Relaxed structures from a DFT study of interstitial H near the interface of amorphous ZrO2 on amorphous Al2O3

They can include metastable forms and reference structures, such as a clean host or a free molecule. Learned potentials proposed many of the starting structures, and made any amorphous part.

A periodic cell (Al52HO158Zr40, charge -1), relaxed in r2SCAN:
251
Lattice="11 0 0 0 11 0 0 0 23.5601" pbc="T T T"
Al 3.246 7.119 0.049
Zr 10.978 6.552 0.129
O 0.68 4.505 0.151
Zr 4.607 2.255 0.427
Zr 1.092 9.455 0.402
O 9.587 3.074 0.544
O 3.683 5.402 0.538
O 7.052 7.226 0.533
O 2.291 0.142 0.579
Zr 8.1 1.776 0.821
Zr 4.463 9.97 1.028
O 10.085 8.284 1.052
Zr 8.009 8.891 1.086
O 1.637 7.523 1.242
O 4.348 7.761 1.391
O 8.564 10.923 1.44
O 7.408 4.965 1.601
O 0.843 1.935 1.677
O 6.284 9.794 1.771
Zr 5.324 5.793 1.867
O 4.314 1.077 1.996
O 4.98 3.672 2.001
O 10.187 5.859 2.122
Zr 10.987 3.807 2.174
O 0.776 9.771 2.415
O 6.931 1.608 2.589
O 3.333 9.867 2.697
Zr 2.085 0.597 2.774
O 1.592 4.312 3.105
Zr 10.633 8.011 3.069
O 8.488 8.929 3.132
Zr 2.951 7.925 3.23
Zr 8.261 5.332 3.408
O 3.918 6.141 3.365
O 6.626 6.699 3.38
Zr 7.409 10.782 3.456
Zr 5.167 2.399 3.599
O 9.479 3.597 3.595
O 1.253 7.025 3.907
O 3.282 1.612 4.123
O 9.057 0.726 4.22
O 6.924 3.915 4.23
O 9.38 6.945 4.408
O 0.974 0.74 4.476
O 6.053 9.571 4.471
Zr 2.634 5.024 4.636
O 4.387 3.93 4.701
Zr 7.45 7.945 4.886
O 10.903 8.948 4.974
Zr 8.348 2.502 5.051
O 3.418 8.418 5.12
O 6.477 1.445 5.159
Zr 10.402 10.824 5.541
O 1.812 3.421 5.682
O 7.518 5.973 5.703
O 8.47 9.653 5.671
Zr 2.327 1.413 5.988
Zr 5.8 4.786 5.991
Zr 10.871 7.168 6.12
O 1.581 5.943 6.214
Zr 4.755 9.45 6.152
O 4.139 0.422 6.275
O 10.028 1.95 6.309
O 10.191 5.187 6.327
O 4.144 5.948 6.441
O 7.711 3.463 6.735
O 6.489 8.305 6.671
O 1.288 10.861 6.791
O 4.866 3.295 7.204
Zr 0.746 4.145 7.268
Zr 5.758 1.442 7.435
O 1.09 8.097 7.496
Zr 8.491 5.266 7.561
Zr 7.811 9.685 7.603
O 9.917 10.462 7.589
O 7.784 0.812 7.676
Zr 2.861 6.902 7.739
O 9.35 7.352 7.663
O 1.582 2.323 7.925
O 5.821 10.38 7.899
O 6.434 5.338 7.975
O 3.76 8.757 7.985
Zr 9.537 1.628 8.29
O 9.985 3.754 8.443
Zr 0.725 9.888 8.486
O 1.595 5.415 8.607
O 3.997 1.054 8.839
Zr 5.14 4.243 9.049
O 6.196 2.442 9.223
O 4.139 6.079 9.394
O 8.427 9.328 9.525
Zr 4.333 10.117 9.524
O 10.967 0.735 9.553
O 8.606 5.62 9.598
Zr 2.263 1.799 9.784
O 2.201 10.473 9.799
O 3.302 3.642 9.9
Zr 9.437 7.482 10.016
O 5.838 8.589 10.121
O 0.077 8.697 10.073
O 8.954 2.218 10.196
O 2.317 7.386 10.305
O 0.855 3.601 10.506
O 5.892 0.047 10.614
Zr 9.669 4.099 10.634
Zr 2.173 5.308 10.612
Zr 4.513 7.335 11.004
Zr 5.663 1.957 11.15
O 5.747 4.108 11.074
O 10.661 6.073 11.119
Zr 7.287 9.693 11.204
O 3.698 9.176 11.412
Zr 10.194 0.914 11.52
O 3.763 1.529 11.471
Zr 1.593 8.964 11.579
O 8.406 7.915 11.681
O 1.342 1.408 11.754
O 8.223 0.396 11.975
O 8.352 4.642 12.196
O 3.496 5.978 12.173
O 6.159 6.669 12.213
O 10.294 2.844 12.319
Al 1.032 3.138 12.295
Al 6.614 4.969 12.29
O 10.963 10.127 12.285
O 1.31 4.853 12.697
Al 0.101 6.136 12.85
Al 2.786 1.149 12.926
O 6.463 2.119 12.995
O 1.276 7.459 12.997
Al 7.345 7.57 13.225
O 6.767 9.27 13.177
O 2.129 10.427 13.391
Al 8.097 1.332 13.589
O 2.287 2.797 13.571
O 9.848 0.766 13.829
Al 2.859 6.518 13.768
O 4.231 0.626 13.923
O 6.737 4.751 14.045
Al 8.55 4.528 14.101
O 10.07 5.561 14.11
H 8.656 7.272 14.117
Al 0.329 10.663 14.058
O 3.527 8.172 14.188
Al 5.607 1.541 14.471
O 8.679 2.808 14.478
Al 3.544 9.987 14.49
O 4.401 5.861 14.726
O 7.015 0.487 14.788
Al 1.751 3.903 14.913
Al 6.747 9.722 14.917
O 6.56 7.493 15.006
O 0.885 1.135 15.088
Al 10.284 2.097 15.078
O 1.974 5.716 15.179
Al 5.529 4.681 15.318
Al 4.801 7.563 15.287
O 0.05 3.684 15.411
O 10.775 9.667 15.389
O 5.301 2.907 15.537
O 5.085 9.549 15.535
O 8.156 9.254 15.86
O 8.458 5.235 15.952
Al 10.36 5.388 16.014
Al 8.166 7.382 15.991
O 2.933 10.668 16.009
O 2.575 3.055 16.209
Al 2.172 1.235 16.281
O 9.946 7.197 16.323
O 9.639 1.23 16.496
Al 9.283 10.449 16.553
Al 0.037 8.508 16.681
O 4.237 7.379 16.944
Al 2.228 6.22 16.956
O 5.901 4.904 17.086
Al 4.304 10.307 17.192
O 5.179 0.803 17.28
Al 5.514 2.46 17.304
O 0.621 5.492 17.327
O 1.593 7.902 17.315
Al 7.766 4.654 17.521
O 7.254 2.848 17.563
O 7.344 7.198 17.649
O 8.007 0.022 17.843
Al 8.553 1.699 17.776
O 10.332 9.737 17.818
O 2.393 1.482 17.99
Al 2.545 3.316 17.993
O 3.156 5.146 18.047
Al 5.611 7.654 18.013
O 9.528 4.263 18.157
O 5.538 9.393 18.219
O 2.964 10.056 18.454
O 4.389 3.15 18.596
Al 4.896 4.989 18.616
Al 2.107 8.627 18.858
Al 6.924 10.214 18.924
Al 0.041 5.032 18.995
O 1.109 3.55 19.061
O 7.583 5.116 19.27
O 9.139 2.003 19.383
O 5.295 6.596 19.366
Al 7.969 6.928 19.431
Al 10.65 10.367 19.445
Al 2.596 0.488 19.51
O 9.702 6.799 19.59
O 7.646 8.81 19.72
O 0.78 0.634 19.816
Al 8.793 3.814 19.8
O 0.644 8.957 19.819
O 1.086 6.195 20.031
O 3.002 7.895 20.164
O 6.652 0.402 20.288
Al 0.883 2.367 20.38
O 2.662 2.031 20.468
O 5.293 4.435 20.456
Al 10.969 7.492 20.533
Al 3.927 3.207 20.573
O 9.382 10.722 20.591
Al 8.217 1.253 20.731
O 10.254 4.151 20.769
O 3.678 10.635 20.812
O 7.766 3.015 21.045
Al 2.615 6.275 20.951
Al 5.671 6.079 21.178
O 7.237 6.929 21.198
O 2.925 4.514 21.333
Al 7.202 8.664 21.423
Al 3.91 8.856 21.384
Al 5.226 0.271 21.453
O 5.005 2.215 21.599
O 5.612 9.345 21.701
Al 6.319 3.459 21.836
O 4.276 6.947 21.939
O 0.409 2.379 22.133
O 10.954 7.998 22.245
Al 9.475 10.589 22.336
O 8.43 0.993 22.502
Al 10.304 3.818 22.568
O 6.306 5.059 22.614
O 1.887 6.342 22.612
O 8.33 9.276 22.629
O 9.352 5.464 22.952
O 3.055 8.917 23.038
Al 2.436 4.539 23.101
O 0.007 10.912 23.094
O 5.091 0.352 23.236
O 2.725 2.773 23.444
Al 1.246 1.527 23.5
O 6.551 2.697 23.499
Al 7.689 5.684 23.52

A periodic cell (Al52HO158Zr40, net moment 1 μB), relaxed in r2SCAN:
251
Lattice="11 0 0 0 11 0 0 0 23.5601" pbc="T T T"
O 0.683 4.513 0.134
Al 3.263 7.134 0.069
Zr 0.001 6.562 0.153
Zr 4.601 2.256 0.422
Zr 1.094 9.469 0.383
O 9.585 3.098 0.515
O 3.703 5.407 0.542
O 7.07 7.244 0.524
O 2.289 0.155 0.571
Zr 8.106 1.793 0.821
Zr 4.469 9.98 1.037
O 10.084 8.291 1.052
Zr 8.024 8.91 1.07
O 1.647 7.547 1.262
O 4.361 7.769 1.403
O 8.58 10.938 1.43
O 7.422 4.973 1.601
O 0.831 1.942 1.663
O 6.297 9.811 1.763
Zr 5.333 5.788 1.87
O 4.323 1.074 1.992
O 4.984 3.669 2.002
O 10.202 5.865 2.113
Zr 10.99 3.808 2.157
O 0.759 9.8 2.398
O 6.944 1.614 2.595
O 3.324 9.87 2.704
Zr 2.076 0.599 2.762
O 1.602 4.315 3.08
Zr 10.638 8.039 3.062
O 8.492 8.936 3.123
Zr 2.957 7.925 3.237
Zr 8.278 5.336 3.406
O 3.923 6.139 3.362
O 6.632 6.694 3.384
Zr 7.419 10.784 3.451
Zr 5.172 2.39 3.592
O 9.488 3.597 3.582
O 1.247 7.043 3.91
O 3.283 1.609 4.112
O 9.065 0.729 4.222
O 6.94 3.919 4.229
O 9.388 6.952 4.401
O 0.977 0.738 4.474
O 6.057 9.571 4.461
Zr 2.65 5.004 4.612
O 4.402 3.923 4.696
Zr 7.455 7.943 4.877
Zr 8.359 2.507 5.045
O 10.908 8.956 4.973
O 3.421 8.397 5.139
O 6.486 1.448 5.164
Zr 10.408 10.825 5.537
O 1.816 3.404 5.66
O 7.533 5.977 5.709
O 8.476 9.651 5.666
Zr 2.336 1.406 5.976
Zr 5.823 4.777 5.98
Zr 10.886 7.152 6.089
Zr 4.768 9.45 6.136
O 1.586 5.926 6.179
O 4.153 0.42 6.263
O 10.044 1.963 6.309
O 10.185 5.174 6.313
O 4.158 5.935 6.43
O 7.723 3.463 6.735
O 6.497 8.304 6.664
O 1.298 10.856 6.788
O 4.881 3.285 7.19
Zr 0.737 4.128 7.228
Zr 5.771 1.434 7.413
O 1.097 8.087 7.469
Zr 8.498 5.262 7.571
Zr 7.815 9.683 7.591
O 9.923 10.455 7.589
O 7.795 0.806 7.668
Zr 2.878 6.904 7.686
O 9.373 7.326 7.686
O 1.568 2.321 7.92
O 5.828 10.372 7.895
O 6.443 5.337 7.977
O 3.767 8.75 7.969
Zr 9.55 1.623 8.283
O 10.006 3.749 8.461
Zr 0.732 9.87 8.463
O 1.578 5.428 8.563
O 3.993 1.033 8.83
Zr 5.142 4.232 9.031
O 6.201 2.432 9.211
O 4.109 6.064 9.392
O 10.979 0.726 9.547
O 8.414 9.285 9.519
Zr 4.332 10.097 9.508
O 8.617 5.602 9.625
Zr 2.267 1.781 9.768
O 3.284 3.634 9.814
O 2.202 10.45 9.794
Zr 9.453 7.465 9.992
O 5.814 8.547 10.133
O 0.072 8.697 10.07
O 8.958 2.196 10.192
O 2.321 7.408 10.299
Zr 2.178 5.3 10.513
O 5.892 0.016 10.602
O 0.889 3.631 10.592
Zr 9.658 4.067 10.65
Zr 4.466 7.324 11.018
Zr 5.67 1.932 11.124
O 5.691 4.08 11.069
O 10.757 6.027 11.083
Zr 7.277 9.659 11.19
O 3.76 1.556 11.441
O 3.696 9.183 11.427
Zr 10.203 0.874 11.509
Zr 1.599 8.987 11.559
O 1.343 1.38 11.742
O 8.416 7.871 11.693
O 8.227 0.349 11.964
O 8.3 4.553 12.193
O 3.38 5.935 12.171
O 6.101 6.622 12.213
O 10.282 2.79 12.327
Al 1.025 3.098 12.338
Al 6.569 4.92 12.288
O 10.962 10.107 12.305
Al 0.135 6.169 12.802
Al 2.802 1.139 12.903
O 6.483 2.103 12.969
O 1.125 4.752 13.045
O 1.293 7.47 12.993
Al 7.305 7.527 13.181
O 6.754 9.233 13.172
O 2.122 10.443 13.422
Al 8.1 1.299 13.564
O 2.29 2.75 13.593
O 4.29 0.581 13.83
O 9.83 0.739 13.849
Al 2.852 6.556 13.793
O 9.805 5.845 13.907
H 9.169 6.659 13.934
O 6.659 4.664 14.045
Al 8.461 4.478 14.127
Al 0.324 10.658 14.081
O 3.571 8.192 14.173
Al 5.615 1.533 14.427
O 8.642 2.776 14.48
Al 3.573 10.005 14.476
O 4.402 5.873 14.701
O 7.014 0.477 14.782
Al 1.623 4.04 14.825
Al 6.768 9.718 14.901
O 6.633 7.443 14.993
O 0.834 1.16 15.12
Al 10.246 2.111 15.086
O 1.979 5.814 15.233
Al 5.444 4.63 15.312
Al 4.834 7.557 15.282
O 10.889 3.815 15.404
O 10.779 9.622 15.398
O 5.227 2.841 15.559
O 5.119 9.527 15.553
O 8.399 5.205 15.935
O 8.175 9.226 15.851
O 3.022 10.798 15.973
Al 8.133 7.385 16.107
Al 2.167 1.328 16.248
O 2.42 3.172 16.185
O 9.901 7.11 16.416
O 9.617 1.232 16.503
Al 10.229 5.201 16.524
Al 9.297 10.439 16.553
Al 0.013 8.455 16.702
O 4.229 7.361 16.929
Al 2.254 6.255 16.985
O 5.842 4.901 17.071
Al 4.316 10.324 17.199
Al 5.483 2.43 17.336
O 1.585 7.918 17.339
O 5.256 0.762 17.445
O 7.226 2.858 17.538
Al 7.646 4.66 17.494
O 0.688 5.504 17.488
O 7.297 7.187 17.689
Al 8.491 1.671 17.753
O 10.32 9.711 17.823
O 8 10.993 17.83
O 2.441 1.542 17.958
Al 2.509 3.382 17.977
Al 5.558 7.646 18.047
O 9.551 4.371 18.059
O 3.159 5.169 18.085
O 5.505 9.369 18.248
O 2.942 10.076 18.407
O 4.381 3.166 18.601
Al 4.878 4.981 18.64
Al 2.103 8.654 18.872
Al 6.882 10.237 18.92
O 1.116 3.55 19.12
Al 0.106 5.062 19.172
O 7.593 5.121 19.238
O 9.102 2.068 19.33
O 5.272 6.58 19.386
Al 10.657 10.381 19.43
Al 2.637 0.507 19.465
Al 7.98 6.955 19.454
O 9.714 6.84 19.637
O 7.651 8.841 19.715
O 0.812 0.639 19.759
Al 8.781 3.844 19.77
O 0.65 8.987 19.841
O 1.102 6.241 20.133
O 3.022 7.924 20.162
O 6.665 0.43 20.285
Al 0.942 2.323 20.385
O 2.698 2.011 20.481
O 5.321 4.43 20.463
Al 3.941 3.212 20.581
Al 10.979 7.543 20.587
O 9.409 10.791 20.578
Al 8.227 1.287 20.723
O 10.223 4.249 20.725
O 3.708 10.641 20.771
Al 2.661 6.311 20.989
O 7.804 3.054 21.064
Al 5.678 6.08 21.193
O 7.236 6.945 21.182
O 2.948 4.531 21.336
Al 5.238 0.289 21.45
Al 7.213 8.684 21.418
Al 3.926 8.883 21.385
O 5.025 2.224 21.602
O 5.627 9.362 21.704
Al 6.339 3.467 21.85
O 4.286 6.958 21.944
O 0.392 2.413 22.096
O 0.013 8.058 22.291
Al 9.482 10.626 22.328
O 8.418 1.01 22.497
Al 10.295 3.857 22.542
O 6.327 5.073 22.619
O 1.911 6.355 22.643
O 8.362 9.29 22.607
O 9.369 5.5 22.941
O 3.072 8.93 23.04
Al 2.447 4.549 23.104
O 0.019 10.956 23.078
O 5.078 0.357 23.23
O 2.717 2.778 23.431
Al 1.227 1.535 23.485
O 6.548 2.705 23.509
Al 7.708 5.699 23.529

A periodic cell (Al52HO158Zr40, charge +1), relaxed in r2SCAN:
251
Lattice="11 0 0 0 11 0 0 0 23.5601" pbc="T T T"
O 0.695 4.529 0.106
Zr 0.008 6.574 0.151
Zr 1.103 9.49 0.341
Zr 4.59 2.238 0.433
O 2.297 0.166 0.517
O 9.585 3.103 0.505
O 3.813 5.372 0.497
O 7.011 7.221 0.518
Zr 8.097 1.795 0.792
O 9.958 8.251 0.973
Zr 7.968 8.904 1.009
Zr 4.434 10 1.044
O 1.401 7.62 1.443
O 4.329 7.733 1.435
O 8.531 10.938 1.403
O 0.82 1.943 1.627
O 7.424 4.945 1.582
O 6.253 9.793 1.756
Zr 5.371 5.741 1.913
O 4.321 1.026 1.992
O 4.974 3.635 2.036
Zr 10.982 3.807 2.144
O 10.181 5.818 2.082
O 0.595 9.942 2.282
O 6.943 1.617 2.576
O 3.186 9.818 2.647
Zr 2.012 0.599 2.744
Zr 10.625 8.119 2.941
O 1.638 4.314 3.003
O 8.489 8.942 3.073
Zr 2.956 7.867 3.23
Zr 8.312 5.34 3.377
O 3.937 6.089 3.383
O 6.664 6.682 3.367
Zr 7.426 10.777 3.401
Zr 5.18 2.339 3.609
O 9.518 3.602 3.608
O 1.207 7.009 3.973
O 3.274 1.585 4.095
O 9.04 0.709 4.245
O 6.956 3.929 4.218
O 9.426 6.964 4.346
O 0.965 0.74 4.469
O 6.087 9.589 4.457
Zr 2.68 4.887 4.579
O 4.415 3.854 4.751
O 10.973 9.018 4.838
Zr 7.483 7.944 4.862
Zr 8.347 2.509 5.045
O 3.437 8.387 5.091
O 6.479 1.472 5.169
Zr 10.401 10.814 5.535
O 1.71 3.354 5.585
O 7.538 5.989 5.724
O 8.532 9.572 5.694
Zr 0.131 7.14 5.808
Zr 2.357 1.397 5.963
Zr 5.846 4.734 6.019
Zr 4.788 9.414 6.134
O 1.709 5.838 6.165
O 4.191 0.389 6.264
O 10.069 1.969 6.312
O 10.227 5.395 6.441
O 4.226 5.913 6.508
O 6.475 8.27 6.621
O 7.757 3.505 6.715
O 1.36 10.831 6.766
O 4.884 3.212 7.218
Zr 0.723 4.11 7.209
Zr 5.8 1.351 7.431
O 1.048 8.004 7.428
O 7.827 0.755 7.629
Zr 8.462 5.342 7.566
Zr 7.887 9.521 7.635
O 9.983 10.412 7.577
Zr 2.909 6.834 7.744
O 1.672 2.362 7.888
O 8.969 7.543 7.885
O 5.868 10.289 7.934
O 6.421 5.253 8.031
O 3.74 8.709 7.963
Zr 9.542 1.592 8.254
O 9.971 3.738 8.414
Zr 0.82 9.828 8.419
O 1.559 5.371 8.583
O 4.038 0.947 8.845
Zr 5.086 4.15 9.052
O 6.226 2.377 9.231
O 0.102 0.74 9.427
O 4.128 6.02 9.432
Zr 4.39 9.994 9.533
O 8.609 5.617 9.614
O 8.518 9.512 9.642
Zr 2.347 1.722 9.729
O 2.263 10.364 9.826
O 3.171 3.635 9.892
Zr 9.473 7.546 9.94
O 0.101 8.771 10.098
O 9.07 2.157 10.235
O 5.877 8.455 10.162
O 2.288 7.362 10.272
Zr 9.599 4.136 10.555
Zr 2.04 5.315 10.572
O 0.645 3.669 10.749
O 5.909 10.942 10.684
O 5.688 4.022 11.085
O 10.684 6.079 11.074
Zr 4.571 7.191 11.068
Zr 5.755 1.876 11.161
Zr 7.332 9.641 11.26
Zr 10.298 0.747 11.357
O 3.841 1.559 11.438
O 3.751 9.035 11.439
O 1.41 1.404 11.625
O 8.48 7.856 11.641
Zr 1.639 8.924 11.564
O 8.379 0.281 12.101
O 8.37 4.325 12.206
O 3.284 5.889 12.2
O 6.258 6.502 12.215
Al 6.635 4.775 12.304
Al 0.861 3.036 12.423
O 10.951 10.122 12.399
O 10.376 2.145 12.831
Al 2.824 1.208 12.858
Al 10.788 6.245 12.863
O 6.56 2.041 13.003
O 1.171 7.403 12.979
O 0.664 4.711 13.176
Al 7.586 7.327 13.152
O 6.967 9.074 13.21
O 2.194 10.476 13.314
O 2.247 2.843 13.537
Al 8.195 1.189 13.664
O 9.13 6.279 13.694
Al 2.781 6.582 13.793
O 4.271 0.663 13.884
O 6.684 4.599 14.066
O 3.574 8.18 14.118
Al 0.359 10.644 14.082
Al 8.466 4.471 14.209
Al 3.633 10.005 14.375
Al 5.661 1.533 14.463
O 9.611 0.212 14.598
O 8.649 2.71 14.557
O 4.415 5.868 14.657
O 6.999 0.415 14.829
Al 1.528 4.07 14.812
O 6.787 7.332 14.944
Al 6.863 9.639 14.881
O 0.85 1.135 15.058
Al 10.257 2.103 15.151
O 1.96 5.807 15.225
Al 4.906 7.533 15.191
Al 5.441 4.631 15.311
O 0.65 9.306 15.298
O 5.174 9.477 15.445
O 10.818 3.854 15.457
O 5.243 2.848 15.582
H 1.524 9.609 15.654
O 8.283 9.181 15.856
O 2.966 10.672 15.921
O 8.423 5.181 15.99
O 2.355 3.159 16.148
Al 8.198 7.333 16.116
Al 2.195 1.309 16.194
O 9.958 7.083 16.386
Al 9.166 10.699 16.406
Al 10.214 5.157 16.619
O 9.783 1.453 16.731
O 4.29 7.387 16.849
Al 0.03 8.411 16.753
Al 2.227 6.227 16.978
O 5.832 4.939 17.07
Al 4.32 10.256 17.146
Al 5.474 2.406 17.347
O 5.199 0.739 17.355
O 1.606 7.876 17.389
Al 7.605 4.703 17.548
O 0.679 5.494 17.536
O 7.192 2.898 17.629
O 10.349 9.866 17.557
O 7.338 7.146 17.681
O 7.97 0.129 17.756
Al 8.54 1.809 17.839
O 2.447 1.514 17.903
Al 2.485 3.36 17.948
Al 5.591 7.628 17.992
O 9.524 4.381 18.133
O 3.145 5.156 18.05
O 5.556 9.362 18.169
O 2.969 10.053 18.388
O 4.352 3.155 18.574
Al 4.844 4.979 18.62
Al 6.894 10.285 18.849
Al 2.106 8.657 18.885
O 1.106 3.539 19.118
Al 0.111 5.058 19.228
O 7.571 5.158 19.296
O 5.24 6.595 19.343
Al 10.616 10.429 19.276
Al 2.64 0.506 19.426
O 9.151 2.114 19.419
Al 8.004 6.987 19.441
O 9.729 6.857 19.614
O 7.685 8.892 19.634
O 0.813 0.622 19.702
O 0.557 8.991 19.686
Al 8.763 3.889 19.833
O 6.657 0.459 20.238
O 1.091 6.248 20.192
O 2.962 7.96 20.225
O 2.68 2.008 20.447
Al 0.918 2.293 20.361
O 5.276 4.437 20.43
O 9.404 10.791 20.501
Al 3.902 3.226 20.579
Al 10.976 7.582 20.571
Al 8.216 1.304 20.726
O 10.218 4.295 20.756
O 3.694 10.661 20.753
Al 2.649 6.328 21.028
O 7.771 3.058 21.075
Al 5.727 6.082 21.117
O 7.237 7.016 21.128
Al 7.218 8.748 21.335
Al 5.23 0.315 21.425
O 2.92 4.549 21.352
Al 3.932 8.927 21.372
O 4.997 2.234 21.59
O 5.633 9.4 21.638
Al 6.307 3.472 21.843
O 4.347 6.961 21.895
O 0.386 2.415 22.072
O 0.08 8.098 22.27
Al 9.503 10.615 22.255
O 8.436 0.999 22.473
Al 10.308 3.872 22.546
O 6.382 5.09 22.539
O 8.353 9.304 22.553
O 1.99 6.412 22.738
O 9.373 5.525 22.941
O 0.029 10.955 23.019
Al 2.468 4.556 23.129
O 3.132 8.906 23.059
O 5.071 0.35 23.212
O 2.719 2.783 23.431
Al 1.228 1.541 23.452
O 6.522 2.712 23.501
Al 7.71 5.7 23.522
Al 3.489 7.099 23.527
